Relaxed structures from a DFT study of NF3 adsorbed on α-cristobalite SiO2(101) with 2.4 OSiMe3 and 2.4 OH per nm²

They can include metastable forms and reference structures, such as a clean host or a free molecule. Learned potentials proposed many of the starting structures, and made any amorphous part.

A slab (C12F3H48NO64Si36), relaxed in r2SCAN+rVV10 with the first 40 atoms held:
164
Lattice="12.8567 0 0 -2.0524 12.6918 0 0 0 29" pbc="T T F"
H 7.08 2.814 5
H 3.353 5.987 5
H -0.375 9.16 5
H 8.755 12.333 5
H 1.73 0.184 5.474
H 10.859 3.357 5.474
H 7.132 6.53 5.474
H 3.405 9.703 5.474
O 5.86 1.102 6.332
O 2.133 4.275 6.332
O 11.262 7.448 6.332
O 7.535 10.621 6.332
Si 6.589 2.542 6.355
Si 2.862 5.715 6.355
Si -0.866 8.888 6.355
Si 8.264 12.061 6.355
Si 2.254 0.294 6.843
O 9.267 0.518 6.773
Si 11.383 3.467 6.843
O 5.539 3.691 6.773
Si 7.656 6.64 6.843
O 1.812 6.864 6.773
Si 3.929 9.813 6.843
O 10.941 10.037 6.773
O 0 2.816 6.898
O 9.129 5.989 6.898
O 5.402 9.162 6.898
O 1.675 12.335 6.898
Si 5.232 0.017 7.345
O 2.383 1.84 7.29
Si 1.505 3.19 7.345
O 11.512 5.013 7.29
Si 10.634 6.363 7.345
O 7.785 8.186 7.29
Si 6.907 9.536 7.345
O 4.058 11.358 7.29
O 7.806 2.577 7.414
O 4.078 5.75 7.414
O 0.351 8.923 7.414
O 9.48 12.096 7.414
Si 9.103 1.722 7.834
Si 5.377 4.891 7.847
Si 1.648 8.068 7.839
O 10.411 2.67 7.866
O 6.681 5.845 7.866
O 2.957 9.015 7.866
Si 10.779 11.235 7.855
O -0.774 12.19 7.865
O 5.274 0.637 8.836
O 1.535 3.804 8.847
O 10.671 7.002 8.829
O 6.934 10.149 8.848
O 8.872 1.121 9.307
O 5.183 4.294 9.333
O 1.428 7.478 9.321
O 10.599 10.643 9.349
O 9.611 5.062 10.211
O 2.141 11.395 10.237
Si 4.848 0.18 10.323
O 0.505 1.87 10.271
Si 1.134 3.357 10.349
Si 10.253 6.544 10.319
O 5.883 8.217 10.261
Si 6.514 9.703 10.343
O 11.099 0.579 10.622
Si 9.601 1.157 10.742
O 7.377 3.764 10.733
O 3.637 6.924 10.661
Si 5.865 4.318 10.799
Si 2.139 7.509 10.768
O -0.1 10.117 10.81
Si -1.615 10.674 10.836
O 3.739 1.195 10.908
O 9.148 7.554 10.921
O 0.024 4.358 10.97
O 5.406 10.71 10.955
O 6.131 0.233 11.299
Si 12.547 0.892 11.274
O 9.69 2.666 11.325
O 2.419 3.413 11.324
Si 8.879 4.061 11.255
O 11.545 6.583 11.281
Si 5.104 7.219 11.271
O 7.783 9.75 11.335
Si 1.412 10.416 11.308
O 5.913 5.827 11.393
O 2.211 9.011 11.369
O -1.572 12.184 11.424
O 8.743 0.229 11.732
O 5.004 3.373 11.777
O 1.287 6.572 11.756
O 10.357 9.741 11.811
Si 5.328 12.06 11.849
Si 3.644 2.501 11.858
Si -0.078 5.712 11.854
Si 9.009 8.851 11.885
O 12.429 1.54 12.756
H 12.048 2.42 12.836
O 8.929 4.669 12.756
O 5.041 7.828 12.774
O 1.491 11.041 12.802
H 8.453 5.486 12.932
H 4.648 8.698 12.897
H 1.157 11.932 12.95
O 3.402 2.007 13.368
O -0.303 5.355 13.404
O 8.735 8.361 13.383
O 5.143 11.708 13.405
H -0.045 8.455 13.503
H 7.667 2.146 13.603
H 5.981 1.758 13.949
H 11.118 8.13 13.876
H 3.851 4.998 14.113
H 6.8 6.064 14.248
F -0.571 12.532 14.239
H 9.892 0.391 14.283
C 6.995 1.71 14.347
C -0.724 8.06 14.264
H 6.383 9.878 14.298
H 0.944 3.641 14.408
N -1.221 11.32 14.426
F 10.318 11.709 14.46
H 5.244 4.053 14.64
H 2.202 6.813 14.582
Si 5.454 12.655 14.748
Si -0.215 6.342 14.751
Si 3.199 2.713 14.867
C 4.201 4.285 14.865
Si 8.044 8.11 14.87
H 8.34 5.604 15.016
C 7.525 6.328 15.024
H 0.851 2.026 15.102
H -0.647 8.72 15.13
C 6.533 9.167 15.11
C 7.28 12.667 15.124
H 7.045 2.35 15.233
C 1.384 2.976 15.15
H 5.636 8.549 15.178
H 7.684 11.679 15.341
C 1.531 6.484 15.379
H 10.499 5.503 15.653
H 4.171 4.789 15.834
H 1.925 5.561 15.797
F -0.966 11.091 15.773
H 3.403 11.823 15.825
H 9.527 0.612 15.992
C 11.53 5.544 16.011
H 7.003 6.213 15.979
H 6.624 9.734 16.038
H 3.38 0.554 16.068
H 4.908 1.438 16.149
H 1.214 3.407 16.14
H 9.591 9.6 16.097
C 4.449 11.91 16.124
C 3.825 1.546 16.17
H 11.855 4.518 16.194
H 1.559 7.247 16.163
H 10.176 7.936 16.164
C 9.282 8.555 16.186
H 4.806 10.909 16.368
H 11.54 6.076 16.965
H 4.49 12.515 17.032
H 3.548 1.928 17.157
H 8.814 8.434 17.167

A slab (C12F3H48NO64Si36), relaxed in r2SCAN+rVV10 with the first 40 atoms held:
164
Lattice="12.8567 0 0 -2.0524 12.6918 0 0 0 29" pbc="T T F"
H 7.08 2.814 5
H 3.353 5.987 5
H -0.375 9.16 5
H 8.755 12.333 5
H 1.73 0.184 5.474
H 10.859 3.357 5.474
H 7.132 6.53 5.474
H 3.405 9.703 5.474
O 5.86 1.102 6.332
O 2.133 4.275 6.332
O 11.262 7.448 6.332
O 7.535 10.621 6.332
Si 6.589 2.542 6.355
Si 2.862 5.715 6.355
Si -0.866 8.888 6.355
Si 8.264 12.061 6.355
Si 2.254 0.294 6.843
O 9.267 0.518 6.773
Si 11.383 3.467 6.843
O 5.539 3.691 6.773
Si 7.656 6.64 6.843
O 1.812 6.864 6.773
Si 3.929 9.813 6.843
O 10.941 10.037 6.773
O 0 2.816 6.898
O 9.129 5.989 6.898
O 5.402 9.162 6.898
O 1.675 12.335 6.898
Si 5.232 0.017 7.345
O 2.383 1.84 7.29
Si 1.505 3.19 7.345
O 11.512 5.013 7.29
Si 10.634 6.363 7.345
O 7.785 8.186 7.29
Si 6.907 9.536 7.345
O 4.058 11.358 7.29
O 7.806 2.577 7.414
O 4.078 5.75 7.414
O 0.351 8.923 7.414
O 9.48 12.096 7.414
Si 9.103 1.722 7.84
Si 1.649 8.068 7.834
Si 10.779 11.237 7.847
O 10.412 2.669 7.866
Si 5.376 4.889 7.853
O 6.68 5.845 7.865
O 2.956 9.017 7.866
O -0.773 12.191 7.866
O 5.266 0.658 8.828
O 1.532 3.805 8.847
O 10.68 6.986 8.834
O 6.923 10.146 8.851
O 8.886 1.135 9.323
O 5.191 4.288 9.341
O 1.428 7.463 9.307
O 10.591 10.638 9.334
O 9.594 5.053 10.228
O 2.178 11.398 10.21
Si 4.856 0.195 10.318
O 0.488 1.869 10.256
Si 1.117 3.355 10.342
Si 10.254 6.526 10.32
O 5.907 8.226 10.307
Si 6.538 9.713 10.362
O 3.654 6.914 10.633
O 11.098 0.581 10.657
Si 2.156 7.495 10.742
O -0.064 10.114 10.73
Si 9.602 1.173 10.768
O 7.361 3.747 10.779
Si 5.848 4.308 10.821
Si -1.579 10.663 10.797
O 3.739 1.189 10.927
O 9.146 7.545 10.902
O 0.009 4.359 10.961
O 5.44 10.715 11.002
O 6.152 0.251 11.273
Si 12.565 0.873 11.267
O 2.39 3.4 11.33
Si 8.861 4.07 11.293
O 11.536 6.574 11.296
Si 5.105 7.215 11.284
O 2.245 9.004 11.324
O 7.838 9.771 11.316
Si 1.439 10.401 11.253
O 9.681 2.677 11.365
O 5.907 5.82 11.402
O -1.536 12.172 11.391
O 1.293 6.571 11.732
O 8.75 0.244 11.763
O 4.964 3.373 11.794
Si -0.071 5.712 11.85
O 10.421 9.714 11.778
Si 3.61 2.494 11.881
Si 9.056 8.851 11.852
Si 5.33 12.082 11.867
O 12.502 1.484 12.769
O 8.908 4.706 12.784
O 4.992 7.807 12.792
O 1.493 11.008 12.754
H 12.109 2.354 12.89
H 8.537 5.584 12.918
H 4.616 8.685 12.911
H 1.011 11.82 12.934
O 3.338 2.02 13.386
O -0.257 5.365 13.407
O 8.803 8.353 13.359
O 5.094 11.764 13.423
H 7.401 2.174 13.515
H 0.202 8.497 13.607
H 5.709 1.845 13.891
H 11.374 8.102 13.949
H 9.248 11.346 14.122
H -0.679 12.401 14.157
C 6.723 1.785 14.281
H 0.987 3.536 14.285
F 4.849 4.947 14.256
H 2.436 6.722 14.292
C -0.469 8.058 14.35
H 6.352 10.024 14.386
F 6.756 5.868 14.543
H 9.659 0.522 14.589
H 10.639 10.4 14.65
Si 7.238 0.065 14.766
Si 0.045 6.312 14.752
Si 2.617 1.74 14.854
Si 8.59 9.058 14.856
C 9.594 10.628 14.871
N 5.464 5.89 15.044
H 6.232 8.393 15.04
H 0.823 11.924 14.99
C 0.015 12.656 14.964
H 6.793 2.463 15.136
C 1.127 2.826 15.099
C 1.869 6.331 15.14
C 6.775 9.336 15.119
H 0.218 2.226 15.174
H -0.425 8.696 15.237
C 8.988 0.189 15.386
H 2.269 5.348 15.387
H 3.056 11.878 15.667
H 10.851 5.471 15.821
H 9.557 11.126 15.843
H 7.322 11.946 15.786
H -0.549 12.542 15.895
H 1.234 3.395 16.024
H 8.758 6.888 16.038
H 2.057 6.992 15.992
C 4.085 11.94 16.025
C 11.895 5.565 16.124
H 6.592 9.746 16.115
H 9.029 0.939 16.182
H 4.737 1.512 16.157
C 3.837 2.12 16.204
H 4.137 3.169 16.179
F 5.629 5.194 16.237
H 10.28 7.777 16.154
C 9.196 7.881 16.16
H 4.432 10.919 16.202
H -0.6 4.567 16.372
H -0.927 6.172 17.032
H 4.084 12.466 16.982
H 8.902 8.25 17.146
H 3.359 1.937 17.171

A slab (C12F3H48NO64Si36), relaxed in r2SCAN+rVV10 with the first 40 atoms held:
164
Lattice="12.8567 0 0 -2.0524 12.6918 0 0 0 29" pbc="T T F"
H 7.08 2.814 5
H 3.353 5.987 5
H -0.375 9.16 5
H 8.755 12.333 5
H 1.73 0.184 5.474
H 10.859 3.357 5.474
H 7.132 6.53 5.474
H 3.405 9.703 5.474
O 5.86 1.102 6.332
O 2.133 4.275 6.332
O 11.262 7.448 6.332
O 7.535 10.621 6.332
Si 6.589 2.542 6.355
Si 2.862 5.715 6.355
Si -0.866 8.888 6.355
Si 8.264 12.061 6.355
Si 2.254 0.294 6.843
O 9.267 0.518 6.773
Si 11.383 3.467 6.843
O 5.539 3.691 6.773
Si 7.656 6.64 6.843
O 1.812 6.864 6.773
Si 3.929 9.813 6.843
O 10.941 10.037 6.773
O 0 2.816 6.898
O 9.129 5.989 6.898
O 5.402 9.162 6.898
O 1.675 12.335 6.898
Si 5.232 0.017 7.345
O 2.383 1.84 7.29
Si 1.505 3.19 7.345
O 11.512 5.013 7.29
Si 10.634 6.363 7.345
O 7.785 8.186 7.29
Si 6.907 9.536 7.345
O 4.058 11.358 7.29
O 7.806 2.577 7.414
O 4.078 5.75 7.414
O 0.351 8.923 7.414
O 9.48 12.096 7.414
Si 9.104 1.722 7.835
Si 5.377 4.892 7.846
Si 1.649 8.069 7.84
O 10.411 2.671 7.866
O 6.681 5.845 7.866
O 2.957 9.016 7.865
Si 10.778 11.235 7.852
O -0.774 12.19 7.866
O 5.279 0.633 8.837
O 10.67 7.002 8.829
O 6.937 10.151 8.846
O 1.521 3.798 8.852
O 8.886 1.12 9.31
O 5.182 4.294 9.332
O 1.434 7.49 9.327
O 10.584 10.631 9.337
O 9.618 5.061 10.215
O 2.121 11.406 10.244
Si 4.841 0.185 10.323
O 0.489 1.889 10.313
Si 10.249 6.548 10.319
O 5.879 8.222 10.255
Si 6.511 9.707 10.34
Si 1.127 3.372 10.362
O 11.1 0.571 10.659
O 7.38 3.767 10.726
O 3.635 6.94 10.677
Si 9.603 1.157 10.752
Si 5.869 4.323 10.795
Si 2.138 7.53 10.777
O -0.108 10.082 10.773
Si -1.616 10.657 10.816
O 3.735 1.213 10.891
O 9.134 7.551 10.913
O 5.401 10.717 10.943
O 0.027 4.38 10.989
O 6.115 0.23 11.31
Si 12.558 0.87 11.295
O 9.689 2.666 11.331
O 2.422 3.431 11.325
Si 8.88 4.062 11.256
O 11.537 6.599 11.284
Si 5.108 7.226 11.273
O 7.775 9.751 11.339
Si 1.384 10.422 11.304
O 5.916 5.832 11.386
O 2.208 9.032 11.384
O -1.54 12.171 11.385
O 8.73 0.236 11.735
Si 3.646 2.513 11.849
O 5.009 3.38 11.777
O 1.282 6.596 11.763
O 10.35 9.736 11.795
Si 5.319 12.059 11.849
Si -0.083 5.738 11.866
Si 9.002 8.849 11.879
O 12.466 1.444 12.811
O 8.918 4.67 12.758
O 5.061 7.832 12.778
O 1.394 11.067 12.794
H 12.098 2.323 12.947
H 8.457 5.497 12.927
H 4.676 8.704 12.908
H 1.095 11.977 12.9
O 3.407 2.004 13.355
O -0.306 5.407 13.423
O 8.738 8.358 13.379
H -0.005 8.504 13.447
O 5.142 11.691 13.402
H 7.684 2.133 13.627
H 11.165 8.197 13.86
H 5.996 1.739 13.958
H 3.917 4.987 14.137
C -0.671 8.135 14.233
F 10.93 11.169 14.185
H 9.904 0.332 14.272
H 6.387 9.865 14.333
C 7.008 1.688 14.363
H 0.996 3.71 14.378
H 6.87 6.047 14.355
H 2.26 6.834 14.499
H 5.289 4.012 14.662
Si -0.165 6.424 14.746
Si 5.462 12.628 14.751
Si 3.214 2.707 14.856
C 4.248 4.258 14.881
Si 8.087 8.13 14.887
N -1.26 12.099 14.941
H 0.852 2.079 15.023
H 8.457 5.633 15.043
C 1.403 3.015 15.112
C 7.626 6.337 15.091
H -0.58 8.827 15.072
C 6.543 9.138 15.13
C 7.289 12.629 15.122
H 5.663 8.495 15.17
H 7.05 2.317 15.256
C 1.601 6.542 15.321
H 7.688 11.643 15.357
H 10.57 5.632 15.742
F 10.574 12.618 15.714
H 1.983 5.619 15.752
H 3.407 11.806 15.828
H 4.217 4.749 15.857
F -0.603 11.293 15.866
H 3.364 0.513 15.992
H 9.544 0.589 15.977
H 9.614 9.703 16.029
C 3.796 1.504 16.146
H 1.216 3.423 16.109
C 11.614 5.669 16.06
H 7.157 6.218 16.073
H 1.67 7.322 16.086
H 10.248 8.061 16.141
H 6.608 9.684 16.073
C 4.454 11.884 16.125
H 4.88 1.4 16.157
C 9.336 8.654 16.162
H 11.934 4.644 16.259
H 4.804 10.88 16.366
H 11.664 6.226 16.998
H 4.502 12.486 17.035
H 3.484 1.848 17.136
H 8.893 8.553 17.157

A slab (C12F3H48NO64Si36), relaxed in r2SCAN+rVV10 with the first 40 atoms held:
164
Lattice="12.8567 0 0 -2.0524 12.6918 0 0 0 29" pbc="T T F"
H 7.08 2.814 5
H 3.353 5.987 5
H -0.375 9.16 5
H 8.755 12.333 5
H 1.73 0.184 5.474
H 10.859 3.357 5.474
H 7.132 6.53 5.474
H 3.405 9.703 5.474
O 5.86 1.102 6.332
O 2.133 4.275 6.332
O 11.262 7.448 6.332
O 7.535 10.621 6.332
Si 6.589 2.542 6.355
Si 2.862 5.715 6.355
Si -0.866 8.888 6.355
Si 8.264 12.061 6.355
Si 2.254 0.294 6.843
O 9.267 0.518 6.773
Si 11.383 3.467 6.843
O 5.539 3.691 6.773
Si 7.656 6.64 6.843
O 1.812 6.864 6.773
Si 3.929 9.813 6.843
O 10.941 10.037 6.773
O 0 2.816 6.898
O 9.129 5.989 6.898
O 5.402 9.162 6.898
O 1.675 12.335 6.898
Si 5.232 0.017 7.345
O 2.383 1.84 7.29
Si 1.505 3.19 7.345
O 11.512 5.013 7.29
Si 10.634 6.363 7.345
O 7.785 8.186 7.29
Si 6.907 9.536 7.345
O 4.058 11.358 7.29
O 7.806 2.577 7.414
O 4.078 5.75 7.414
O 0.351 8.923 7.414
O 9.48 12.096 7.414
Si 9.103 1.72 7.842
Si 5.375 4.892 7.845
Si 1.648 8.071 7.833
O 10.41 2.671 7.867
O 6.682 5.842 7.866
O 2.958 9.015 7.865
Si 10.778 11.235 7.854
O -0.774 12.19 7.865
O 5.29 0.634 8.838
O 10.674 6.987 8.835
O 6.971 10.155 8.837
O 1.5 3.8 8.857
O 8.891 1.123 9.322
O 5.16 4.296 9.328
O 1.417 7.491 9.315
O 10.589 10.638 9.344
O 5.929 8.196 10.219
O 2.116 11.396 10.204
Si 4.845 0.169 10.318
O 0.476 1.893 10.318
O 9.648 5.051 10.268
Si 10.273 6.542 10.333
Si 6.535 9.69 10.319
Si 1.126 3.372 10.374
O 3.655 6.953 10.593
O 11.087 0.581 10.7
O 7.376 3.779 10.67
Si 2.16 7.531 10.742
Si 9.581 1.147 10.781
Si 5.862 4.32 10.783
O -0.107 10.092 10.788
Si -1.615 10.668 10.827
O 3.742 1.195 10.893
O 9.16 7.554 10.918
O 5.399 10.692 10.877
O 0.044 4.368 11.061
Si 5.114 7.227 11.23
O 6.107 0.186 11.323
Si 12.553 0.882 11.316
O 2.439 3.417 11.313
Si 8.852 4.058 11.27
O 11.571 6.607 11.285
O 7.782 9.748 11.337
Si 1.399 10.42 11.284
O 9.639 2.652 11.38
O 5.899 5.824 11.387
O 2.225 9.03 11.356
O -1.547 12.18 11.402
O 8.71 0.202 11.749
O 1.332 6.585 11.735
Si 3.659 2.499 11.846
O 5.026 3.36 11.77
O 10.352 9.751 11.812
Si 5.314 11.998 11.83
Si -0.048 5.761 11.889
Si 9.012 8.85 11.882
O 5.016 7.863 12.716
O 12.484 1.473 12.825
O 8.803 4.661 12.774
H 4.657 8.751 12.82
O 1.457 11.072 12.77
H 12.172 2.375 12.944
H 8.399 5.524 12.905
H 1.078 11.949 12.896
H 0.061 8.617 13.269
O 3.421 2.001 13.355
O 8.73 8.343 13.371
O 5.133 11.512 13.35
O -0.247 5.539 13.471
H 7.647 1.866 13.8
H 11.299 8.323 13.891
H 5.921 1.536 13.965
H 4.126 4.925 14.206
H 2.486 6.915 14.164
C -0.5 8.303 14.152
F 11.031 3.555 14.41
H 1.086 3.796 14.358
C 6.889 1.426 14.456
H 6.27 9.606 14.568
H 5.422 3.854 14.733
Si 0.076 6.625 14.709
H 7.699 12.526 14.688
Si 5.239 12.332 14.8
Si 3.257 2.687 14.866
C 4.395 4.162 14.941
H -0.325 9.058 14.922
N 10.251 2.568 14.987
H 7.479 5.843 14.965
H 9.242 5.883 15.024
H 5.819 7.962 14.994
Si 8.273 8.187 14.955
H 0.874 2.189 15.052
C 1.468 3.104 15.109
C 1.9 6.716 15.064
C 6.524 8.765 15.211
H 6.879 2.018 15.375
C 8.339 6.377 15.382
H 2.279 5.805 15.524
H 3.029 11.49 15.494
C 6.979 12.242 15.46
H 9.612 10.175 15.596
F 9.382 3.315 15.756
H 2.082 7.539 15.762
H 7.247 11.254 15.829
H 4.377 4.634 15.927
C 4.032 11.477 15.925
H 3.158 0.487 15.984
F 11.113 2.071 15.95
C 9.45 9.176 16.009
H 4.326 10.432 16.048
C 3.712 1.415 16.143
H 1.303 3.548 16.094
H 10.968 6.052 16.141
H 10.422 8.692 16.099
H 4.774 1.177 16.151
C -0.804 6.032 16.236
H 9.147 0.252 16.291
H 6.383 9.074 16.25
H -0.511 5.009 16.482
H 8.296 6.244 16.467
H 3.986 11.933 16.916
H 9.042 9.294 17.016
H 3.445 1.787 17.136
H -0.532 6.669 17.083

A slab (C12F3H48NO64Si36), relaxed in r2SCAN+rVV10 with the first 40 atoms held:
164
Lattice="12.8567 0 0 -2.0524 12.6918 0 0 0 29" pbc="T T F"
H 7.08 2.814 5
H 3.353 5.987 5
H -0.375 9.16 5
H 8.755 12.333 5
H 1.73 0.184 5.474
H 10.859 3.357 5.474
H 7.132 6.53 5.474
H 3.405 9.703 5.474
O 5.86 1.102 6.332
O 2.133 4.275 6.332
O 11.262 7.448 6.332
O 7.535 10.621 6.332
Si 6.589 2.542 6.355
Si 2.862 5.715 6.355
Si -0.866 8.888 6.355
Si 8.264 12.061 6.355
Si 2.254 0.294 6.843
O 9.267 0.518 6.773
Si 11.383 3.467 6.843
O 5.539 3.691 6.773
Si 7.656 6.64 6.843
O 1.812 6.864 6.773
Si 3.929 9.813 6.843
O 10.941 10.037 6.773
O 0 2.816 6.898
O 9.129 5.989 6.898
O 5.402 9.162 6.898
O 1.675 12.335 6.898
Si 5.232 0.017 7.345
O 2.383 1.84 7.29
Si 1.505 3.19 7.345
O 11.512 5.013 7.29
Si 10.634 6.363 7.345
O 7.785 8.186 7.29
Si 6.907 9.536 7.345
O 4.058 11.358 7.29
O 7.806 2.577 7.414
O 4.078 5.75 7.414
O 0.351 8.923 7.414
O 9.48 12.096 7.414
Si 9.105 1.721 7.838
Si 5.376 4.893 7.844
Si 1.647 8.066 7.84
O 10.41 2.672 7.865
O 6.681 5.846 7.866
O 2.955 9.014 7.866
Si 10.778 11.235 7.856
O -0.774 12.191 7.866
O 5.265 0.641 8.832
O 1.537 3.815 8.836
O 10.68 7.002 8.832
O 6.924 10.157 8.846
O 8.905 1.121 9.317
O 5.177 4.302 9.332
O 1.416 7.465 9.316
O 10.594 10.644 9.351
O 9.582 5.099 10.219
O 2.088 11.434 10.249
Si 4.812 0.21 10.319
O 0.48 1.919 10.303
Si 1.112 3.406 10.336
Si 10.24 6.573 10.326
O 5.822 8.263 10.258
Si 6.48 9.738 10.343
O 11.096 0.599 10.723
O 7.361 3.784 10.748
O 3.608 6.902 10.673
Si 9.598 1.189 10.772
Si 5.854 4.348 10.798
Si 2.119 7.518 10.766
O -0.123 10.103 10.838
Si -1.629 10.685 10.842
O 3.71 1.258 10.861
O 0.009 4.432 10.911
O 9.135 7.602 10.899
O 5.39 10.769 10.95
O 6.09 0.279 11.297
Si 12.567 0.918 11.316
O 9.681 2.706 11.322
O 2.395 3.479 11.313
Si 8.863 4.093 11.264
O 11.505 6.611 11.324
Si 5.071 7.242 11.265
O 2.235 9.037 11.311
O 7.743 9.77 11.344
Si 1.394 10.419 11.311
O 5.91 5.864 11.377
O -1.554 12.201 11.41
O 8.703 0.289 11.758
Si 3.616 2.551 11.819
O 4.979 3.418 11.78
O 1.246 6.632 11.784
O 10.317 9.788 11.832
Si -0.1 5.738 11.864
Si 8.977 8.878 11.886
Si 5.29 12.114 11.852
O 12.519 1.507 12.825
O 8.903 4.706 12.765
O 5.004 7.853 12.768
O 1.505 10.998 12.816
H 8.386 5.498 12.942
H 4.583 8.711 12.887
H -0.355 2.45 13.017
H 0.927 11.7 13.124
O 3.342 2.059 13.333
O -0.297 5.274 13.384
O 8.7 8.377 13.383
O 5.074 11.768 13.405
H 7.428 2.222 13.576
H 3.484 5.153 13.849
H -0.065 8.279 13.783
H 5.75 1.802 13.924
H 11.051 8.003 13.901
H 6.609 6.141 13.987
H 6.408 9.998 14.239
C 6.764 1.779 14.323
H -2.023 12.528 14.278
H 9.696 0.489 14.423
H 4.945 4.351 14.43
C -0.858 7.873 14.42
H 10.763 10.733 14.476
C 3.886 4.517 14.642
Si 3.026 2.884 14.72
F 1.435 3.098 14.736
Si 7.294 0.047 14.756
Si -0.473 6.096 14.826
Si 7.911 8.093 14.819
C 7.237 6.356 14.856
H 7.994 5.579 14.964
C 10.729 11.701 14.98
H 5.553 8.742 15.124
C 6.499 9.282 15.056
H 6.801 2.424 15.206
H 10.142 5.109 15.161
F 0.121 11.508 15.19
C 9.09 0.122 15.256
H 1.921 6.548 15.262
H -0.878 8.484 15.325
H 9.805 11.828 15.543
H 3.811 5.066 15.582
H 7.431 11.846 15.567
C 11.067 5.15 15.737
H 6.581 6.283 15.729
H 3.121 11.941 15.715
C 1.095 6.11 15.824
H 11.416 4.122 15.867
N -1.047 11.839 15.941
H 6.627 9.844 15.982
H 9.218 0.821 16.088
C 4.156 11.986 16.061
H 2.991 0.896 16.17
C 3.463 1.878 16.195
H 1.386 5.116 16.161
H 9.928 7.594 16.193
C 9.109 8.31 16.224
H 4.543 1.737 16.266
H 9.541 9.311 16.254
H 4.471 10.967 16.292
H 10.853 5.556 16.727
H 0.933 6.734 16.708
F -1.161 10.701 16.775
H 4.178 12.563 16.988
H 3.13 2.388 17.102
H 8.568 8.158 17.163

A slab (C12F3H48NO64Si36), relaxed in r2SCAN+rVV10 with the first 40 atoms held:
164
Lattice="12.8567 0 0 -2.0524 12.6918 0 0 0 29" pbc="T T F"
H 7.08 2.814 5
H 3.353 5.987 5
H -0.375 9.16 5
H 8.755 12.333 5
H 1.73 0.184 5.474
H 10.859 3.357 5.474
H 7.132 6.53 5.474
H 3.405 9.703 5.474
O 5.86 1.102 6.332
O 2.133 4.275 6.332
O 11.262 7.448 6.332
O 7.535 10.621 6.332
Si 6.589 2.542 6.355
Si 2.862 5.715 6.355
Si -0.866 8.888 6.355
Si 8.264 12.061 6.355
Si 2.254 0.294 6.843
O 9.267 0.518 6.773
Si 11.383 3.467 6.843
O 5.539 3.691 6.773
Si 7.656 6.64 6.843
O 1.812 6.864 6.773
Si 3.929 9.813 6.843
O 10.941 10.037 6.773
O 0 2.816 6.898
O 9.129 5.989 6.898
O 5.402 9.162 6.898
O 1.675 12.335 6.898
Si 5.232 0.017 7.345
O 2.383 1.84 7.29
Si 1.505 3.19 7.345
O 11.512 5.013 7.29
Si 10.634 6.363 7.345
O 7.785 8.186 7.29
Si 6.907 9.536 7.345
O 4.058 11.358 7.29
O 7.806 2.577 7.414
O 4.078 5.75 7.414
O 0.351 8.923 7.414
O 9.48 12.096 7.414
Si 9.103 1.723 7.831
Si 5.377 4.892 7.847
Si 1.649 8.067 7.844
O 10.411 2.67 7.866
O 6.682 5.845 7.865
O 2.956 9.016 7.866
Si 10.778 11.235 7.851
O -0.774 12.19 7.866
O 5.259 0.64 8.836
O 1.548 3.804 8.844
O 10.668 7.001 8.831
O 6.932 10.151 8.849
O 8.871 1.12 9.303
O 5.194 4.294 9.335
O 1.438 7.482 9.331
O 10.588 10.63 9.336
O 9.636 5.043 10.202
Si 4.874 0.185 10.335
O 0.543 1.858 10.273
Si 1.159 3.349 10.344
Si 10.26 6.53 10.321
O 5.891 8.213 10.252
Si 6.528 9.696 10.349
O 2.177 11.394 10.273
O 11.126 0.582 10.571
Si 9.626 1.147 10.723
O 7.394 3.769 10.736
O 3.641 6.934 10.686
Si 5.879 4.32 10.799
Si 2.139 7.509 10.786
O -0.084 10.108 10.757
Si -1.6 10.654 10.809
O 0.039 4.347 10.948
O 9.152 7.523 10.945
O 3.767 1.182 10.958
O 5.429 10.694 10.991
Si 12.566 0.871 11.248
O 6.184 0.246 11.27
O 9.71 2.652 11.316
O 2.444 3.413 11.314
Si 8.9 4.049 11.252
O 11.557 6.575 11.278
Si 5.117 7.224 11.276
O 7.811 9.732 11.326
Si 1.407 10.415 11.311
O 5.925 5.83 11.389
O 2.197 9.007 11.399
O -1.559 12.162 11.401
O 8.796 0.202 11.718
O 5.026 3.373 11.778
Si -0.071 5.692 11.839
O 1.288 6.559 11.768
O 10.392 9.71 11.794
Si 3.663 2.509 11.882
Si 9.031 8.836 11.89
Si 5.361 12.066 11.854
O 12.429 1.481 12.745
O 8.971 4.661 12.75
O 5.087 7.843 12.775
O 1.4 11.04 12.809
H 12.012 2.341 12.856
H 4.659 8.693 12.914
H 1.223 11.98 12.928
H 8.4 5.403 12.969
O 3.408 2.054 13.4
H 7.693 2.176 13.418
O -0.327 5.286 13.375
O 8.79 8.402 13.411
O 5.157 11.773 13.418
H 3.227 5.132 13.764
H 6.022 1.891 13.912
H 0.268 8.272 13.872
H 6.732 6.141 14.004
H 11.362 8.136 13.966
H -0.802 10.888 14.015
H 9.933 0.451 14.227
C 7.061 1.821 14.237
H 6.43 9.935 14.245
H 4.817 4.608 14.339
H -1.792 12.376 14.256
H 0.72 3.296 14.406
H 10.318 10.744 14.367
C -0.562 7.913 14.489
C -1.641 11.336 14.546
C 3.751 4.622 14.578
Si 7.54 0.085 14.721
Si 3.121 2.888 14.832
Si -0.354 6.105 14.803
Si 8.006 8.1 14.848
C 7.367 6.349 14.87
H 8.14 5.584 14.955
C 9.368 0.084 15.088
H 7.205 2.515 15.07
C 6.571 9.26 15.088
C 1.303 2.815 15.191
H 5.643 8.7 15.221
H 0.968 1.781 15.29
H 10.276 5.303 15.441
H -0.551 8.484 15.42
H 7.711 11.796 15.355
H 3.606 5.226 15.475
F 1.086 5.927 15.477
H 6.722 6.241 15.747
H 3.418 12.058 15.838
H 9.578 0.758 15.924
C 11.272 5.263 15.885
H 11.546 4.21 15.986
H 6.724 9.869 15.98
N -1.337 11.213 15.962
H 5.107 2.092 16.116
H 1.099 3.33 16.132
F -0.223 12.074 16.146
C 4.47 12.118 16.127
C 4.024 2.041 16.216
H 10.093 7.711 16.159
C 9.217 8.351 16.235
H 3.732 0.993 16.294
H 9.56 9.386 16.304
H 4.793 11.115 16.409
F 10.49 11.948 16.602
H 11.226 5.7 16.883
H 6.59 0.065 17.01
H 3.752 2.523 17.16
H 8.718 8.117 17.181
